Relaxed structures from a DFT study of C2H6 adsorbed on 4H-SiC(0001), with one H on each top Si atom

They can include metastable forms and reference structures, such as a clean host or a free molecule. Learned potentials proposed many of the starting structures, and made any amorphous part.

A slab (C50H30Si48), relaxed in r2SCAN+rVV10 with the first 36 atoms held:
128
Lattice="10.6518 0 0 -5.3259 9.2248 0 0 0 32" pbc="T T F"
H 0 0 5
H 5.326 0 5
H 2.663 1.537 5
H 7.989 1.537 5
H 0 3.075 5
H 5.326 3.075 5
H -2.663 4.612 5
H 2.663 4.612 5
H 0 6.15 5
H 5.326 6.15 5
H -2.663 7.687 5
H 2.663 7.687 5
C 0 0 6.098
C 5.326 0 6.098
C 2.663 1.537 6.098
C 7.989 1.537 6.098
C 0 3.075 6.098
C 5.326 3.075 6.098
C -2.663 4.612 6.098
C 2.663 4.612 6.098
C 0 6.15 6.098
C 5.326 6.15 6.098
C -2.663 7.687 6.098
C 2.663 7.687 6.098
Si 3.551 0 6.729
Si 8.877 0 6.729
Si 0.888 1.537 6.729
Si 6.213 1.537 6.729
Si -1.775 3.075 6.729
Si 3.551 3.075 6.729
Si 0.888 4.612 6.729
Si 6.213 4.612 6.729
Si -1.775 6.15 6.729
Si 3.551 6.15 6.729
Si -4.438 7.687 6.729
Si 0.888 7.687 6.729
C 3.551 0 8.617
C 8.877 0 8.617
C 0.888 1.537 8.617
C 6.214 1.537 8.617
C -1.775 3.075 8.617
C 3.551 3.075 8.617
C 0.888 4.612 8.617
C 6.214 4.612 8.617
C -1.775 6.15 8.617
C 3.551 6.15 8.617
C -4.438 7.687 8.617
C 0.888 7.687 8.617
Si 0 0 9.246
Si 5.326 0 9.246
Si 2.663 1.538 9.246
Si 7.989 1.538 9.246
Si 0 3.075 9.246
Si 5.326 3.075 9.246
Si -2.663 4.612 9.246
Si 2.663 4.612 9.246
Si 0 6.15 9.246
Si 5.326 6.15 9.246
Si -2.663 7.687 9.246
Si 2.663 7.687 9.246
C 0 0 11.129
C 5.326 0 11.129
C 2.663 1.538 11.129
C 7.989 1.538 11.129
C 0 3.075 11.13
C 5.326 3.075 11.13
C -2.663 4.612 11.129
C 2.663 4.612 11.13
C 5.326 6.15 11.129
C 0 6.15 11.129
C -2.663 7.687 11.129
C 2.663 7.687 11.129
Si 1.775 0 11.764
Si 7.101 0 11.763
Si -0.888 1.538 11.764
Si 4.438 1.538 11.764
Si 1.775 3.075 11.764
Si 7.101 3.075 11.764
Si -0.888 4.612 11.764
Si 4.438 4.612 11.764
Si -3.551 6.15 11.763
Si 1.775 6.15 11.764
Si -0.888 7.688 11.764
Si 4.439 7.687 11.763
C 1.775 0.001 13.655
C 7.101 0 13.655
C -0.888 1.538 13.656
C 4.438 1.538 13.656
C 1.775 3.075 13.657
C 7.101 3.075 13.657
C -0.888 4.612 13.656
C 4.438 4.613 13.657
C -3.551 6.15 13.655
C 1.775 6.15 13.656
C -0.888 7.688 13.656
C 4.439 7.688 13.654
Si 0 0 14.272
Si 5.327 0 14.272
Si 2.663 1.537 14.273
Si 7.989 1.537 14.273
Si 0 3.075 14.273
Si 5.326 3.075 14.273
Si -2.663 4.613 14.273
Si 2.663 4.613 14.274
Si 0 6.15 14.273
Si 5.326 6.15 14.273
Si -2.664 7.688 14.271
Si 2.664 7.688 14.271
H 5.329 0.002 15.762
H 2.664 1.535 15.764
H 7.988 1.535 15.764
H -0.001 3.076 15.764
H 5.326 3.074 15.764
H -2.662 4.614 15.764
H 2.662 4.615 15.764
H -0.002 6.149 15.763
H 5.326 6.152 15.763
H -2.67 7.687 15.761
H 2.67 7.691 15.761
H -5.326 9.224 15.763
H -1.036 7.889 17.643
H 1.326 7.001 17.795
H 1.297 8.726 18.141
C 0.955 7.751 18.496
C -0.561 7.701 18.607
H -0.904 6.724 18.955
H -0.935 8.45 19.308
H 1.433 7.565 19.46

A slab (C50H30Si48), relaxed in r2SCAN+rVV10 with the first 36 atoms held:
128
Lattice="10.6518 0 0 -5.3259 9.2248 0 0 0 32" pbc="T T F"
H 0 0 5
H 5.326 0 5
H 2.663 1.537 5
H 7.989 1.537 5
H 0 3.075 5
H 5.326 3.075 5
H -2.663 4.612 5
H 2.663 4.612 5
H 0 6.15 5
H 5.326 6.15 5
H -2.663 7.687 5
H 2.663 7.687 5
C 0 0 6.098
C 5.326 0 6.098
C 2.663 1.537 6.098
C 7.989 1.537 6.098
C 0 3.075 6.098
C 5.326 3.075 6.098
C -2.663 4.612 6.098
C 2.663 4.612 6.098
C 0 6.15 6.098
C 5.326 6.15 6.098
C -2.663 7.687 6.098
C 2.663 7.687 6.098
Si 3.551 0 6.729
Si 8.877 0 6.729
Si 0.888 1.537 6.729
Si 6.213 1.537 6.729
Si -1.775 3.075 6.729
Si 3.551 3.075 6.729
Si 0.888 4.612 6.729
Si 6.213 4.612 6.729
Si -1.775 6.15 6.729
Si 3.551 6.15 6.729
Si -4.438 7.687 6.729
Si 0.888 7.687 6.729
C 3.551 0 8.617
C 8.877 0 8.617
C 0.888 1.537 8.617
C 6.214 1.537 8.617
C -1.775 3.075 8.617
C 3.551 3.075 8.617
C 0.888 4.612 8.617
C 6.214 4.612 8.617
C -1.775 6.15 8.617
C 3.551 6.15 8.617
C -4.438 7.687 8.617
C 0.888 7.687 8.617
Si 0 0 9.246
Si 5.326 0 9.246
Si 2.663 1.538 9.246
Si 7.989 1.537 9.246
Si 0 3.075 9.246
Si 5.326 3.075 9.246
Si -2.663 4.613 9.246
Si 2.663 4.612 9.246
Si 0 6.15 9.246
Si 5.326 6.15 9.246
Si -2.663 7.687 9.246
Si 2.663 7.688 9.246
C 0 0 11.129
C 5.326 0 11.129
C 2.663 1.538 11.129
C 7.989 1.538 11.129
C 0 3.075 11.129
C 5.326 3.075 11.129
C -2.663 4.613 11.129
C 2.663 4.613 11.129
C 0 6.15 11.129
C 5.326 6.15 11.129
C -2.663 7.688 11.13
C 2.663 7.688 11.129
Si 1.776 0 11.764
Si 7.101 0 11.764
Si -0.887 1.538 11.764
Si 4.438 1.538 11.764
Si 1.775 3.075 11.764
Si 7.102 3.075 11.763
Si -0.888 4.613 11.763
Si 4.439 4.613 11.763
Si -3.551 6.15 11.764
Si 1.775 6.15 11.763
Si -0.887 7.688 11.764
Si 4.439 7.688 11.764
C 1.776 0.001 13.657
C 7.101 0 13.657
C -0.888 1.538 13.655
C 4.438 1.538 13.656
C 1.775 3.075 13.656
C 7.102 3.075 13.654
C -0.888 4.613 13.655
C 4.439 4.613 13.655
C -3.551 6.15 13.657
C 1.775 6.151 13.654
C -0.887 7.688 13.657
C 4.439 7.688 13.657
Si 0 0.001 14.273
Si 5.326 0.001 14.273
Si 2.663 1.538 14.273
Si 7.989 1.538 14.273
Si -0.001 3.075 14.271
Si 5.327 3.075 14.272
Si -2.663 4.612 14.273
Si 2.663 4.614 14.271
Si 0.001 6.15 14.273
Si 5.326 6.15 14.273
Si -2.663 7.688 14.273
Si 2.663 7.687 14.273
H 0 0.002 15.764
H 5.325 0.003 15.764
H 2.663 1.54 15.764
H 7.989 1.539 15.763
H -0.004 3.075 15.762
H 5.331 3.076 15.761
H -2.663 4.612 15.763
H 2.663 4.618 15.76
H 0.003 6.148 15.764
H 5.325 6.148 15.764
H -2.663 7.688 15.764
H 2.663 7.686 15.763
H 1.67 3.346 17.634
H 4.014 4.269 17.901
H 4.03 2.511 17.98
C 3.668 3.411 18.482
C 2.152 3.401 18.612
H 1.788 4.304 19.105
H 1.809 2.544 19.195
H 4.151 3.46 19.459

A slab (C50H30Si48), relaxed in r2SCAN+rVV10 with the first 36 atoms held:
128
Lattice="10.6518 0 0 -5.3259 9.2248 0 0 0 32" pbc="T T F"
H 0 0 5
H 5.326 0 5
H 2.663 1.537 5
H 7.989 1.537 5
H 0 3.075 5
H 5.326 3.075 5
H -2.663 4.612 5
H 2.663 4.612 5
H 0 6.15 5
H 5.326 6.15 5
H -2.663 7.687 5
H 2.663 7.687 5
C 0 0 6.098
C 5.326 0 6.098
C 2.663 1.537 6.098
C 7.989 1.537 6.098
C 0 3.075 6.098
C 5.326 3.075 6.098
C -2.663 4.612 6.098
C 2.663 4.612 6.098
C 0 6.15 6.098
C 5.326 6.15 6.098
C -2.663 7.687 6.098
C 2.663 7.687 6.098
Si 3.551 0 6.729
Si 8.877 0 6.729
Si 0.888 1.537 6.729
Si 6.213 1.537 6.729
Si -1.775 3.075 6.729
Si 3.551 3.075 6.729
Si 0.888 4.612 6.729
Si 6.213 4.612 6.729
Si -1.775 6.15 6.729
Si 3.551 6.15 6.729
Si -4.438 7.687 6.729
Si 0.888 7.687 6.729
C 3.551 0 8.617
C 8.877 0 8.617
C 0.888 1.537 8.617
C 6.214 1.537 8.617
C -1.775 3.075 8.617
C 3.551 3.075 8.617
C 0.888 4.612 8.617
C 6.214 4.612 8.617
C -1.775 6.15 8.617
C 3.551 6.15 8.617
C -4.438 7.687 8.617
C 0.888 7.687 8.617
Si 0 0 9.246
Si 5.326 0 9.246
Si 2.663 1.537 9.246
Si 7.989 1.537 9.246
Si 0 3.075 9.246
Si 5.326 3.075 9.246
Si -2.663 4.612 9.246
Si 2.663 4.612 9.246
Si 0 6.15 9.246
Si 5.326 6.15 9.246
Si -2.663 7.687 9.246
Si 2.663 7.687 9.246
C 0 0 11.129
C 5.326 0 11.13
C 2.663 1.537 11.129
C 7.989 1.537 11.129
C 0 3.075 11.129
C 5.326 3.075 11.129
C -2.663 4.612 11.129
C 2.663 4.612 11.129
C 0 6.15 11.129
C 5.326 6.15 11.129
C -2.663 7.687 11.129
C 2.663 7.687 11.13
Si 1.775 -0.001 11.763
Si 7.101 0 11.764
Si -0.888 1.537 11.764
Si 4.439 1.537 11.764
Si 1.775 3.075 11.764
Si 7.102 3.075 11.763
Si -0.888 4.612 11.764
Si 4.439 4.612 11.764
Si -3.55 6.15 11.764
Si 1.776 6.149 11.764
Si -0.887 7.687 11.764
Si 4.439 7.687 11.764
C 1.775 -0.001 13.655
C 7.101 0 13.657
C -0.888 1.537 13.655
C 4.439 1.538 13.656
C 1.775 3.075 13.657
C 7.102 3.075 13.655
C -0.888 4.612 13.655
C 4.439 4.612 13.655
C -3.551 6.149 13.657
C 1.776 6.149 13.657
C -0.887 7.687 13.657
C 4.438 7.687 13.657
Si 0.001 0 14.273
Si 5.326 0 14.273
Si 2.663 1.536 14.271
Si 7.989 1.537 14.273
Si -0.001 3.075 14.272
Si 5.327 3.075 14.272
Si -2.663 4.612 14.273
Si 2.664 4.612 14.273
Si 0 6.149 14.273
Si 5.326 6.149 14.273
Si -2.663 7.687 14.273
Si 2.663 7.687 14.273
H 0.002 0.002 15.764
H 5.324 0.002 15.764
H 2.661 1.531 15.76
H 7.989 1.538 15.763
H -0.006 3.075 15.761
H 5.33 3.078 15.761
H -2.663 4.611 15.763
H 2.667 4.612 15.764
H 0.001 6.147 15.764
H 5.325 6.148 15.764
H -2.664 7.689 15.764
H 2.663 7.687 15.764
H 1.675 3.089 17.592
H 4.037 2.159 17.728
H 3.953 3.777 18.416
C 2.081 2.679 18.518
C 3.601 2.75 18.536
H 1.729 1.649 18.6
H 1.646 3.244 19.344
H 4.007 2.37 19.475

A slab (C50H30Si48), relaxed in r2SCAN+rVV10 with the first 36 atoms held:
128
Lattice="10.6518 0 0 -5.3259 9.2248 0 0 0 32" pbc="T T F"
H 0 0 5
H 5.326 0 5
H 2.663 1.537 5
H 7.989 1.537 5
H 0 3.075 5
H 5.326 3.075 5
H -2.663 4.612 5
H 2.663 4.612 5
H 0 6.15 5
H 5.326 6.15 5
H -2.663 7.687 5
H 2.663 7.687 5
C 0 0 6.098
C 5.326 0 6.098
C 2.663 1.537 6.098
C 7.989 1.537 6.098
C 0 3.075 6.098
C 5.326 3.075 6.098
C -2.663 4.612 6.098
C 2.663 4.612 6.098
C 0 6.15 6.098
C 5.326 6.15 6.098
C -2.663 7.687 6.098
C 2.663 7.687 6.098
Si 3.551 0 6.729
Si 8.877 0 6.729
Si 0.888 1.537 6.729
Si 6.213 1.537 6.729
Si -1.775 3.075 6.729
Si 3.551 3.075 6.729
Si 0.888 4.612 6.729
Si 6.213 4.612 6.729
Si -1.775 6.15 6.729
Si 3.551 6.15 6.729
Si -4.438 7.687 6.729
Si 0.888 7.687 6.729
C 3.551 0 8.617
C 8.877 0 8.617
C 0.888 1.537 8.617
C 6.214 1.537 8.617
C -1.775 3.075 8.617
C 3.551 3.075 8.617
C 0.888 4.612 8.617
C 6.214 4.612 8.617
C -1.775 6.15 8.617
C 3.551 6.15 8.617
C -4.438 7.687 8.617
C 0.888 7.687 8.617
Si 0 0 9.246
Si 5.326 0 9.246
Si 2.663 1.537 9.246
Si 7.989 1.537 9.246
Si 0 3.075 9.246
Si 5.326 3.075 9.246
Si -2.663 4.612 9.246
Si 2.663 4.612 9.246
Si 0 6.15 9.246
Si 5.326 6.15 9.246
Si -2.663 7.687 9.246
Si 2.663 7.687 9.246
C 0 0 11.129
C 5.326 0 11.13
C 2.663 1.537 11.13
C 7.989 1.537 11.13
C 0 3.075 11.13
C 5.326 3.075 11.129
C -2.663 4.612 11.129
C 2.663 4.612 11.129
C 0 6.15 11.129
C 5.326 6.15 11.129
C -2.663 7.687 11.129
C 2.663 7.687 11.129
Si 1.776 0 11.764
Si 7.101 0 11.764
Si -0.887 1.537 11.764
Si 4.439 1.537 11.764
Si 1.775 3.075 11.764
Si 7.102 3.075 11.764
Si -0.887 4.612 11.764
Si 4.439 4.612 11.764
Si -3.55 6.15 11.764
Si 1.776 6.15 11.764
Si -0.887 7.687 11.764
Si 4.439 7.687 11.764
C 1.776 0 13.656
C 7.101 0 13.657
C -0.887 1.537 13.657
C 4.439 1.537 13.657
C 1.775 3.075 13.657
C 7.102 3.075 13.656
C -0.887 4.612 13.656
C 4.438 4.612 13.655
C -3.551 6.15 13.656
C 1.776 6.15 13.655
C -0.887 7.687 13.656
C 4.438 7.687 13.655
Si 0.001 -0.001 14.273
Si 5.326 -0.001 14.274
Si 2.663 1.537 14.273
Si 7.989 1.537 14.273
Si 0 3.075 14.274
Si 5.326 3.075 14.273
Si -2.663 4.612 14.273
Si 2.664 4.612 14.273
Si 0.001 6.15 14.271
Si 5.325 6.15 14.272
Si -2.663 7.687 14.273
Si 2.663 7.687 14.273
H 2.663 1.536 15.764
H 7.988 1.538 15.764
H -0.001 3.077 15.764
H 5.327 3.078 15.764
H -2.662 4.611 15.763
H 2.664 4.613 15.763
H 0.005 6.15 15.761
H 5.321 6.149 15.761
H -2.662 7.689 15.763
H 2.664 7.686 15.763
H -5.324 9.222 15.764
H -0.001 9.222 15.764
H -1.649 6.15 17.635
H -4.01 7.012 17.934
H 6.66 5.252 17.955
C 7.005 6.142 18.485
C -2.131 6.159 18.615
H -1.786 7.051 19.14
H -1.768 5.29 19.166
H 6.521 6.149 19.464
